Relaxed point defects in Ho3Pd8Sb4 (Fm-3m)

Each is one defect in a periodic cell, named by the atoms that it adds and removes. Nearby atoms may have rearranged, and its site needn't be the most stable one. Unless it was free, the lattice is the bulk crystal's, which may come from another functional.

One Pd vacancy (Ho12Pd31Sb16), relaxed in r2SCAN:
59
Lattice="-6.5732 -6.5732 0 6.5732 -6.5732 0 0 0 13.1464" pbc="T T T"
Sb 0.01 -6.563 0.001
Ho 3.61 -6.599 0.006
Sb -6.55 -6.55 0.04
Sb 3.281 -3.292 0.002
Ho -0.025 -2.964 0.006
Sb -3.358 -3.358 0.095
Pd -1.565 -8.138 1.514
Pd 1.561 -8.139 1.57
Pd -1.566 -5.012 1.57
Pd 1.543 -5.03 1.574
Pd 4.344 -4.384 2.215
Pd -2.211 -2.211 2.221
Pd 2.189 -2.229 2.215
Ho -0.02 -0.02 3.004
Sb 0.072 -9.936 3.224
Sb -3.363 -6.501 3.224
Sb 3.262 -6.584 3.289
Sb -0.011 -3.311 3.289
Ho -0.051 -6.624 3.592
Pd -2.168 -8.741 4.283
Pd 2.195 -8.789 4.368
Pd -2.216 -4.378 4.368
Pd 2.187 -4.387 4.392
Pd -5.018 -5.018 5.008
Pd 4.992 -5.007 5.031
Pd -1.569 -1.569 5.022
Pd 1.566 -1.581 5.031
Ho -0.004 -9.542 6.54
Ho -2.969 -6.577 6.54
Sb -3.261 -9.834 6.554
Sb 0.003 -6.57 6.56
Ho 2.974 -6.568 6.585
Ho 0.005 -3.599 6.585
Sb -3.296 -3.296 6.569
Sb -0.006 -0.006 6.573
Pd -5.017 -5.017 8.116
Pd 5.018 -5.017 8.133
Pd 1.556 -1.555 8.133
Pd -1.55 -1.55 8.172
Pd -2.196 -8.769 8.774
Pd 2.209 -8.759 8.766
Pd -2.186 -4.364 8.766
Pd 2.206 -4.367 8.767
Ho 0.014 -6.559 9.534
Sb 0.008 -9.849 9.846
Sb -3.276 -6.565 9.846
Sb 3.314 -6.576 9.875
Sb -0.002 -3.26 9.875
Ho -6.553 -6.553 10.201
Pd -2.186 -10.936 10.946
Pd -4.362 -8.759 10.946
Pd -4.363 -4.363 10.917
Pd -2.233 -2.233 11.034
Pd -1.543 -8.116 11.578
Pd 1.547 -8.11 11.567
Pd -1.537 -5.026 11.567
Pd 1.565 -5.009 11.577
Ho -0.012 -10.153 13.131
Ho -3.58 -6.585 13.131
